Relaxed structures from a DFT study of interstitial H at the perfect screw dislocation in Ge (Fd-3m)

They can include metastable forms and reference structures, such as a clean host or a free molecule. Learned potentials proposed many of the starting structures, and made any amorphous part.

The defect in the dipole's cell (Ge576H, charge -3), relaxed in r2SCAN:
577
Lattice="21.2816 -19.7002 2.0054 20.7081 19.7002 -2.014 0 0 16.0607" pbc="T T T"
Ge 30.174 10.25 -1.019
Ge 27.84 9.476 -0.778
Ge 13.865 6.905 -0.655
Ge 13.872 9.364 -0.719
Ge 25.521 6.197 -0.563
Ge 16.188 10.21 -0.58
Ge 23.176 10.287 -0.568
Ge 16.185 12.671 -0.55
Ge 25.491 13.594 -0.613
Ge 18.555 6.136 -0.483
Ge 20.868 6.983 -0.474
Ge 20.86 9.442 -0.519
Ge 23.171 12.749 -0.517
Ge 18.501 13.511 -0.472
Ge 18.586 3.679 -0.331
Ge 18.474 15.97 -0.335
Ge 20.779 16.826 -0.314
Ge 20.716 19.281 -0.058
Ge 16.448 0.377 -0.025
Ge 23.305 0.439 -0.045
Ge 40.803 0.405 0.003
Ge 14.19 -0.479 0.059
Ge 27.946 -0.333 0.077
Ge 5.841 0.485 0.103
Ge 25.789 -3.629 0.428
Ge 14.121 -2.942 0.368
Ge 5.707 2.93 0.38
Ge 36.039 3.608 0.37
Ge 33.715 2.735 0.486
Ge 11.842 -3.877 0.649
Ge 28.12 -2.781 0.593
Ge 8.039 3.674 0.622
Ge 11.827 -6.297 0.734
Ge 8.046 6.153 0.734
Ge 30.454 -6.952 0.889
Ge 31.351 6.954 0.856
Ge 31.357 9.415 0.936
Ge 30.461 -9.423 0.959
H 30.917 0.833 0.994
Ge 10.358 9.425 1.013
Ge 9.472 -6.991 1.066
Ge 10.362 6.957 1.088
Ge 32.763 -6.13 1.231
Ge 29.008 6.22 1.195
Ge 12.694 10.203 1.236
Ge 29.02 3.783 1.263
Ge 26.676 10.291 1.278
Ge 26.678 12.759 1.341
Ge 32.743 -3.637 1.351
Ge 7.07 -2.767 1.431
Ge 12.752 2.794 1.407
Ge 15.052 6.102 1.4
Ge 17.364 9.402 1.443
Ge 24.35 9.471 1.422
Ge 15.008 13.491 1.443
Ge 22.042 6.168 1.541
Ge 17.371 6.942 1.496
Ge 24.357 7.012 1.458
Ge 19.681 10.245 1.486
Ge 19.672 12.704 1.527
Ge 21.985 13.55 1.514
Ge 4.758 -3.637 1.568
Ge 35.091 -2.931 1.581
Ge 26.716 2.917 1.591
Ge 15.07 3.641 1.563
Ge 10.756 -0.573 1.675
Ge 19.763 2.857 1.711
Ge 22.07 3.707 1.686
Ge 21.953 16.008 1.661
Ge 34.916 -0.487 1.855
Ge 17.543 -0.454 2.043
Ge 24.443 -0.384 2.013
Ge 2.291 0.442 1.986
Ge 12.971 0.367 1.974
Ge 19.844 0.403 1.994
Ge 37.254 0.37 1.976
Ge 26.724 0.469 2.029
Ge 6.968 -0.34 2.135
Ge 20.034 -16.84 2.266
Ge 22.339 -15.982 2.289
Ge 22.252 -3.691 2.31
Ge 17.599 -2.912 2.276
Ge 37.232 2.821 2.332
Ge 22.319 -13.523 2.428
Ge 19.958 -6.999 2.437
Ge 15.293 -3.76 2.377
Ge 24.559 -2.835 2.366
Ge 4.538 3.749 2.391
Ge 15.322 -13.619 2.549
Ge 17.645 -12.772 2.466
Ge 24.633 -12.677 2.514
Ge 17.644 -10.309 2.519
Ge 24.635 -10.216 2.547
Ge 19.962 -9.46 2.478
Ge 15.301 -6.217 2.518
Ge 22.273 -6.15 2.455
Ge 26.961 -6.908 2.633
Ge 10.628 -2.904 2.595
Ge 32.492 3.574 2.639
Ge 12.982 -9.505 2.72
Ge 26.951 -9.368 2.688
Ge 12.987 -7.053 2.73
Ge 29.324 -3.612 2.741
Ge 29.295 -6.091 2.837
Ge 9.197 3.007 2.754
Ge 32.522 6.054 2.783
Ge 30.031 0.328 3.044
Ge 9.101 0.597 3.048
Ge 30.176 10.256 2.998
Ge 8.302 -6.128 3.143
Ge 33.973 -7.039 3.232
Ge 30.166 2.797 3.182
Ge 11.548 6.112 3.165
Ge 8.321 -3.657 3.281
Ge 11.547 3.642 3.319
Ge 27.851 6.998 3.262
Ge 13.867 9.394 3.294
Ge 27.848 9.463 3.255
Ge 31.626 -2.826 3.419
Ge 13.872 6.93 3.362
Ge 16.19 10.215 3.432
Ge 23.171 10.28 3.444
Ge 25.485 13.582 3.388
Ge 18.546 6.128 3.529
Ge 25.524 6.195 3.461
Ge 20.861 6.975 3.536
Ge 20.855 9.435 3.492
Ge 16.183 12.673 3.459
Ge 23.167 12.74 3.493
Ge 18.498 13.518 3.541
Ge 36.271 -3.75 3.586
Ge 3.549 -2.836 3.634
Ge 16.264 2.817 3.631
Ge 25.545 3.738 3.599
Ge 38.581 -2.909 3.692
Ge 23.24 2.891 3.716
Ge 18.575 3.668 3.678
Ge 18.474 15.978 3.678
Ge 20.778 16.829 3.702
Ge 38.518 -0.45 3.921
Ge 3.385 -0.389 3.981
Ge 21.015 -0.421 4.028
Ge 33.905 0.344 4.027
Ge 16.308 0.369 3.995
Ge 23.301 0.435 3.997
Ge 40.824 0.403 3.98
Ge 20.7 19.283 3.974
Ge 13.991 -0.498 4.106
Ge 27.944 -0.332 4.095
Ge 5.639 0.47 4.081
Ge 23.517 -16.804 4.269
Ge 18.843 -16.034 4.303
Ge 18.767 -3.733 4.301
Ge 21.073 -2.877 4.283
Ge 21.14 -12.724 4.445
Ge 18.786 -6.192 4.438
Ge 25.741 -3.656 4.446
Ge 14.12 -2.945 4.381
Ge 5.706 2.93 4.394
Ge 36.049 3.633 4.409
Ge 18.823 -13.573 4.452
Ge 25.805 -13.495 4.525
Ge 21.135 -10.264 4.489
Ge 16.47 -9.501 4.543
Ge 23.453 -9.42 4.538
Ge 16.472 -7.039 4.513
Ge 23.446 -6.96 4.491
Ge 31.695 -0.542 4.532
Ge 33.736 2.777 4.549
Ge 14.142 -12.815 4.608
Ge 25.762 -6.117 4.594
Ge 11.788 -3.691 4.626
Ge 28.039 -2.781 4.596
Ge 28.128 -12.682 4.696
Ge 14.154 -10.354 4.677
Ge 28.129 -10.225 4.711
Ge 11.781 -6.172 4.736
Ge 7.984 3.859 4.675
Ge 8.002 6.279 4.763
Ge 30.469 -6.981 4.902
Ge 31.344 6.923 4.858
Ge 31.351 9.393 4.943
Ge 30.459 -9.441 4.971
Ge 10.366 9.426 5.03
Ge 9.466 -6.979 5.09
Ge 10.358 6.967 5.097
Ge 32.827 -6.3 5.24
Ge 29.03 6.111 5.222
Ge 32.838 -3.883 5.319
Ge 29.044 3.622 5.283
Ge 12.701 10.192 5.283
Ge 26.661 10.309 5.283
Ge 7.076 -2.805 5.41
Ge 15.05 6.088 5.413
Ge 24.343 9.472 5.436
Ge 26.662 12.768 5.355
Ge 12.763 2.756 5.451
Ge 17.368 6.936 5.511
Ge 24.346 7.013 5.471
Ge 17.363 9.399 5.455
Ge 19.681 10.245 5.499
Ge 19.676 12.706 5.537
Ge 15.023 13.478 5.467
Ge 21.991 13.555 5.525
Ge 4.761 -3.656 5.569
Ge 35.112 -2.942 5.607
Ge 26.704 2.903 5.62
Ge 15.077 3.621 5.581
Ge 22.033 6.17 5.555
Ge 9.069 0.553 5.692
Ge 19.753 2.857 5.722
Ge 22.059 3.711 5.697
Ge 21.963 16.016 5.672
Ge 35.182 -0.478 5.915
Ge 17.538 -0.458 6.006
Ge 6.853 -0.384 5.999
Ge 2.29 0.44 6.047
Ge 19.823 0.401 5.98
Ge 37.44 0.371 6.001
Ge 26.722 0.458 6.018
Ge 24.438 -0.395 6.062
Ge 12.858 0.324 6.136
Ge 20.036 -16.844 6.271
Ge 22.342 -15.993 6.297
Ge 22.239 -3.694 6.332
Ge 17.588 -2.914 6.282
Ge 37.271 2.817 6.342
Ge 22.322 -13.533 6.44
Ge 15.286 -3.767 6.396
Ge 24.544 -2.844 6.39
Ge 4.536 3.746 6.402
Ge 17.647 -12.762 6.485
Ge 24.636 -12.688 6.529
Ge 17.645 -10.303 6.537
Ge 19.961 -9.457 6.496
Ge 19.954 -6.999 6.458
Ge 15.298 -6.225 6.525
Ge 22.267 -6.152 6.473
Ge 15.33 -13.607 6.58
Ge 24.629 -10.232 6.561
Ge 26.95 -6.955 6.637
Ge 9.197 2.879 6.622
Ge 12.971 -9.511 6.702
Ge 26.955 -9.418 6.697
Ge 12.976 -7.048 6.692
Ge 29.272 -3.675 6.703
Ge 32.501 3.611 6.684
Ge 29.277 -6.141 6.84
Ge 10.629 -3.025 6.755
Ge 32.516 6.088 6.809
Ge 30.171 10.247 7.004
Ge 31.788 -0.656 7.088
Ge 10.728 -0.616 7.057
Ge 8.281 -6.125 7.163
Ge 11.529 6.104 7.175
Ge 27.831 7.022 7.225
Ge 27.837 9.475 7.242
Ge 33.99 -7.059 7.298
Ge 8.281 -3.658 7.324
Ge 31.635 -3.069 7.266
Ge 30.186 2.845 7.334
Ge 11.508 3.631 7.302
Ge 13.877 9.351 7.312
Ge 13.868 6.896 7.376
Ge 16.192 10.202 7.45
Ge 25.486 13.602 7.409
Ge 18.551 6.137 7.546
Ge 25.516 6.198 7.47
Ge 20.856 9.445 7.509
Ge 23.172 10.291 7.459
Ge 16.194 12.661 7.479
Ge 23.168 12.752 7.511
Ge 36.295 -3.766 7.597
Ge 3.568 -2.834 7.637
Ge 25.53 3.743 7.613
Ge 20.864 6.985 7.553
Ge 18.506 13.507 7.558
Ge 38.596 -2.914 7.718
Ge 16.279 2.826 7.657
Ge 23.224 2.893 7.727
Ge 18.583 3.679 7.697
Ge 18.486 15.966 7.696
Ge 20.788 16.825 7.717
Ge 33.907 0.312 7.914
Ge 38.56 -0.458 7.983
Ge 3.524 -0.384 8.002
Ge 20.95 -0.422 8.042
Ge 16.447 0.378 8.004
Ge 23.236 0.437 8.003
Ge 40.833 0.407 8.02
Ge 20.729 19.281 7.969
Ge 14.19 -0.48 8.088
Ge 27.844 -0.395 8.082
Ge 5.839 0.486 8.13
Ge 23.511 -16.802 8.291
Ge 18.866 -16.024 8.317
Ge 18.753 -3.728 8.316
Ge 21.056 -2.877 8.3
Ge 30.071 0.535 8.34
Ge 14.12 -2.943 8.398
Ge 5.705 2.93 8.409
Ge 36.071 3.62 8.411
Ge 18.835 -13.566 8.464
Ge 25.807 -13.498 8.549
Ge 21.148 -12.72 8.456
Ge 21.14 -10.262 8.501
Ge 16.462 -7.037 8.531
Ge 23.449 -6.96 8.504
Ge 18.775 -6.189 8.454
Ge 25.745 -3.665 8.454
Ge 33.761 2.748 8.538
Ge 14.139 -12.787 8.628
Ge 16.467 -9.496 8.56
Ge 23.456 -9.418 8.551
Ge 25.77 -6.126 8.601
Ge 28.064 -2.825 8.607
Ge 14.141 -10.317 8.691
Ge 11.841 -3.878 8.677
Ge 8.039 3.671 8.652
Ge 28.123 -12.665 8.764
Ge 28.127 -10.213 8.758
Ge 11.825 -6.299 8.762
Ge 8.046 6.149 8.765
Ge 30.469 -6.98 8.913
Ge 31.347 6.966 8.881
Ge 30.464 -9.443 8.989
Ge 10.361 9.415 9.047
Ge 31.355 9.426 8.962
Ge 9.47 -6.993 9.092
Ge 10.362 6.95 9.121
Ge 28.992 6.271 9.218
Ge 32.801 -6.219 9.262
Ge 28.988 3.846 9.276
Ge 12.703 10.175 9.277
Ge 26.667 10.313 9.289
Ge 32.81 -3.761 9.351
Ge 12.751 2.795 9.439
Ge 15.051 6.103 9.436
Ge 24.346 9.48 9.449
Ge 26.672 12.774 9.361
Ge 7.066 -2.763 9.458
Ge 17.37 6.942 9.528
Ge 24.347 7.02 9.484
Ge 17.364 9.401 9.477
Ge 19.68 10.245 9.519
Ge 15.021 13.473 9.476
Ge 21.985 13.551 9.546
Ge 4.754 -3.631 9.594
Ge 35.127 -2.952 9.608
Ge 26.706 2.922 9.621
Ge 15.069 3.642 9.596
Ge 22.034 6.173 9.571
Ge 19.672 12.704 9.562
Ge 10.754 -0.572 9.702
Ge 19.755 2.859 9.742
Ge 22.059 3.713 9.714
Ge 21.953 16.009 9.696
Ge 35.083 -0.498 9.888
Ge 24.382 -0.392 10.049
Ge 2.299 0.443 10.015
Ge 12.97 0.367 10.004
Ge 19.822 0.405 10.04
Ge 37.371 0.371 10.004
Ge 26.646 0.461 9.995
Ge 17.528 -0.453 10.082
Ge 6.963 -0.338 10.165
Ge 20.044 -16.839 10.29
Ge 22.345 -15.981 10.317
Ge 22.238 -3.695 10.342
Ge 17.594 -2.911 10.31
Ge 15.29 -3.759 10.409
Ge 24.542 -2.841 10.393
Ge 37.27 2.822 10.361
Ge 4.54 3.75 10.422
Ge 22.321 -13.522 10.457
Ge 17.654 -12.766 10.497
Ge 24.634 -12.679 10.544
Ge 19.963 -9.459 10.508
Ge 19.955 -6.999 10.468
Ge 15.299 -6.215 10.549
Ge 22.269 -6.153 10.485
Ge 15.335 -13.612 10.583
Ge 17.647 -10.305 10.55
Ge 24.634 -10.22 10.576
Ge 10.627 -2.902 10.622
Ge 12.982 -9.501 10.749
Ge 26.951 -9.377 10.717
Ge 26.958 -6.92 10.657
Ge 29.314 -3.653 10.732
Ge 32.554 3.652 10.66
Ge 12.986 -7.049 10.759
Ge 9.196 3.007 10.786
Ge 32.542 6.117 10.814
Ge 29.297 -6.124 10.853
Ge 30.103 0.603 10.953
Ge 30.175 10.272 11.024
Ge 9.099 0.596 11.078
Ge 8.3 -6.124 11.168
Ge 30.202 3.022 11.201
Ge 11.548 6.112 11.2
Ge 33.994 -7.079 11.275
Ge 8.319 -3.653 11.306
Ge 31.653 -2.95 11.341
Ge 27.822 7.069 11.263
Ge 13.867 9.393 11.342
Ge 27.833 9.514 11.271
Ge 11.546 3.642 11.353
Ge 13.872 6.928 11.403
Ge 25.486 13.583 11.42
Ge 25.517 6.208 11.484
Ge 20.855 9.438 11.525
Ge 16.191 10.213 11.469
Ge 23.171 10.284 11.475
Ge 16.184 12.67 11.5
Ge 23.168 12.743 11.525
Ge 36.29 -3.769 11.615
Ge 25.53 3.749 11.619
Ge 18.544 6.131 11.562
Ge 20.859 6.978 11.569
Ge 18.498 13.516 11.579
Ge 38.596 -2.916 11.725
Ge 3.549 -2.835 11.666
Ge 16.263 2.818 11.664
Ge 23.23 2.898 11.742
Ge 18.573 3.671 11.712
Ge 18.471 15.977 11.72
Ge 20.776 16.829 11.74
Ge 38.571 -0.456 11.965
Ge 3.382 -0.389 12.017
Ge 27.984 -0.323 11.951
Ge 16.301 0.371 12.034
Ge 23.294 0.445 12.042
Ge 34.041 0.379 11.967
Ge 40.86 0.404 12.02
Ge 20.7 19.282 12.025
Ge 31.846 -0.617 12.144
Ge 13.986 -0.495 12.14
Ge 21.01 -0.416 12.068
Ge 5.637 0.472 12.115
Ge 23.52 -16.803 12.3
Ge 18.87 -16.026 12.334
Ge 18.77 -3.728 12.334
Ge 21.076 -2.872 12.319
Ge 14.118 -2.941 12.414
Ge 5.705 2.932 12.427
Ge 36.081 3.645 12.429
Ge 18.837 -13.565 12.482
Ge 21.151 -12.715 12.476
Ge 21.143 -10.254 12.519
Ge 16.477 -7.029 12.544
Ge 23.458 -6.947 12.519
Ge 18.792 -6.186 12.47
Ge 25.755 -3.631 12.463
Ge 25.805 -13.494 12.557
Ge 14.165 -12.786 12.638
Ge 16.48 -9.488 12.573
Ge 23.462 -9.409 12.568
Ge 25.778 -6.1 12.618
Ge 28.073 -2.766 12.586
Ge 33.77 2.798 12.558
Ge 28.128 -12.682 12.727
Ge 14.165 -10.331 12.707
Ge 28.129 -10.225 12.743
Ge 11.786 -3.685 12.657
Ge 7.984 3.861 12.707
Ge 11.781 -6.164 12.765
Ge 8.001 6.282 12.795
Ge 30.466 -6.982 12.932
Ge 31.356 6.97 12.887
Ge 30.459 -9.442 13.001
Ge 31.357 9.428 12.972
Ge 9.465 -6.966 13.117
Ge 10.357 6.973 13.13
Ge 10.362 9.435 13.064
Ge 28.988 3.802 13.241
Ge 29.012 6.241 13.211
Ge 32.826 -6.305 13.257
Ge 32.834 -3.887 13.333
Ge 12.691 10.218 13.321
Ge 26.661 10.315 13.322
Ge 7.076 -2.805 13.441
Ge 15.051 6.087 13.45
Ge 26.662 12.771 13.39
Ge 12.763 2.756 13.484
Ge 17.369 6.937 13.546
Ge 24.347 7.016 13.501
Ge 17.365 9.4 13.492
Ge 24.344 9.475 13.467
Ge 19.683 10.244 13.533
Ge 15.012 13.489 13.5
Ge 4.762 -3.655 13.601
Ge 35.113 -2.944 13.614
Ge 26.709 2.933 13.627
Ge 15.078 3.621 13.617
Ge 22.034 6.172 13.585
Ge 19.677 12.705 13.573
Ge 21.993 13.555 13.56
Ge 9.068 0.554 13.723
Ge 22.06 3.713 13.729
Ge 21.963 16.015 13.707
Ge 19.754 2.859 13.754
Ge 35.202 -0.48 13.917
Ge 17.541 -0.455 14.041
Ge 6.853 -0.384 14.03
Ge 19.827 0.404 14.019
Ge 37.456 0.373 14.021
Ge 26.856 0.487 13.993
Ge 24.532 -0.369 14.055
Ge 2.291 0.439 14.09
Ge 12.855 0.325 14.171
Ge 20.048 -16.842 14.306
Ge 22.35 -15.989 14.331
Ge 17.592 -2.909 14.315
Ge 15.289 -3.76 14.427
Ge 22.265 -3.677 14.36
Ge 24.579 -2.819 14.42
Ge 37.274 2.818 14.373
Ge 4.536 3.748 14.436
Ge 22.327 -13.529 14.473
Ge 17.661 -12.752 14.514
Ge 19.971 -9.447 14.526
Ge 19.967 -6.987 14.488
Ge 22.284 -6.137 14.503
Ge 15.344 -13.593 14.607
Ge 24.641 -12.682 14.561
Ge 17.655 -10.292 14.567
Ge 24.634 -10.224 14.592
Ge 15.303 -6.216 14.556
Ge 12.979 -9.49 14.732
Ge 26.958 -9.409 14.727
Ge 12.981 -7.033 14.722
Ge 26.954 -6.942 14.667
Ge 29.267 -3.652 14.719
Ge 31.768 -0.639 14.663
Ge 9.197 2.881 14.652
Ge 32.53 3.673 14.675
Ge 10.63 -3.023 14.788
Ge 32.536 6.132 14.83
Ge 29.276 -6.122 14.864
Ge 10.726 -0.614 15.093
Ge 8.282 -6.124 15.197
Ge 31.611 -2.999 15.233
Ge 30.169 3.057 15.194
Ge 11.528 6.107 15.205
Ge 33.969 -7.022 15.342
Ge 11.507 3.634 15.333
Ge 27.837 7.024 15.277
Ge 8.281 -3.657 15.355
Ge 36.268 -3.753 15.631
Ge 25.54 3.742 15.643
Ge 3.57 -2.838 15.673
Ge 30.115 0.707 15.733
Ge 16.283 2.824 15.688
Ge 38.575 -2.908 15.752
Ge 33.817 0.309 15.827
Ge 23.235 2.894 15.753
Ge 38.516 -0.454 16.035
Ge 3.527 -0.388 16.04
Ge 20.999 -0.416 16.059
Ge 23.512 -16.802 16.327
Ge 18.869 -16.021 16.348
Ge 18.767 -3.721 16.344
Ge 21.074 -2.871 16.328
Ge 18.839 -13.563 16.496
Ge 21.152 -12.714 16.487
Ge 21.147 -10.254 16.533
Ge 23.465 -6.943 16.536
Ge 18.785 -6.181 16.483
Ge 25.809 -13.494 16.581
Ge 16.477 -9.484 16.589
Ge 23.464 -9.405 16.582
Ge 16.471 -7.027 16.561
Ge 25.787 -6.099 16.633
Ge 14.155 -12.761 16.652
Ge 14.152 -10.298 16.719
Ge 28.123 -12.659 16.795
Ge 28.126 -10.204 16.789
